Relaxed point defects in CrCo6Be5 (Cmmm)

Each is one defect in a periodic cell, named by the atoms that it adds and removes. Nearby atoms may have rearranged, and its site needn't be the most stable one. Unless it was free, the lattice is the bulk crystal's, which may come from another functional.

One interstitial H atom (Be20Co24Cr4H), relaxed in r2SCAN with the lattice free:
49
Lattice="5.5454 5.5176 0 7.4198 -0.0261 5.2217 7.4199 -0.0261 -5.2217" pbc="T T T"
Co 7.448 1.82 -3.908
Co 11.132 1.814 -3.905
Co 9.262 3.638 -3.898
Co 12.965 3.629 -3.905
Co 11.117 5.474 -3.899
Co 14.821 5.48 -3.89
Be 5.719 1.682 -2.613
Be 9.291 1.79 -2.613
Be 7.42 3.664 -2.613
Be 11.112 3.657 -2.613
Be 14.806 3.653 -2.613
Be 9.271 5.478 -2.613
Be 12.966 5.482 -2.613
Co 7.448 1.82 -1.317
Co 11.132 1.814 -1.32
Co 9.262 3.638 -1.327
Co 12.965 3.629 -1.32
Co 16.649 3.624 -1.317
Co 11.117 5.474 -1.327
Co 14.821 5.48 -1.336
Be 5.574 1.833 -0.011
Be 9.289 1.818 0.013
Be 12.994 1.807 0.007
Be 11.102 3.636 0.007
Be 14.808 3.625 0.013
Be 7.388 3.652 -0.017
Cr 5.554 5.512 -0.009
Cr 9.248 5.501 -0.009
Cr 12.974 5.486 0.006
Cr 16.668 5.475 0.006
Co 5.56 -0.005 1.323
Co 7.415 1.832 1.324
Co 11.135 1.819 1.347
Co 9.229 3.65 1.314
Co 12.962 3.624 1.347
Co 14.821 5.48 1.35
Be 3.711 -0.013 2.609
Be 7.406 -0.009 2.609
Be 5.565 1.812 2.609
Be 9.256 1.806 2.609
H 12.048 2.722 2.609
Be 10.958 3.788 2.609
Co 5.56 -0.005 3.895
Co 7.415 1.832 3.895
Co 11.135 1.819 3.872
Co 12.962 3.624 3.872
Co 14.821 5.48 3.868
Be 9.289 1.818 5.205
Be 11.102 3.636 5.211
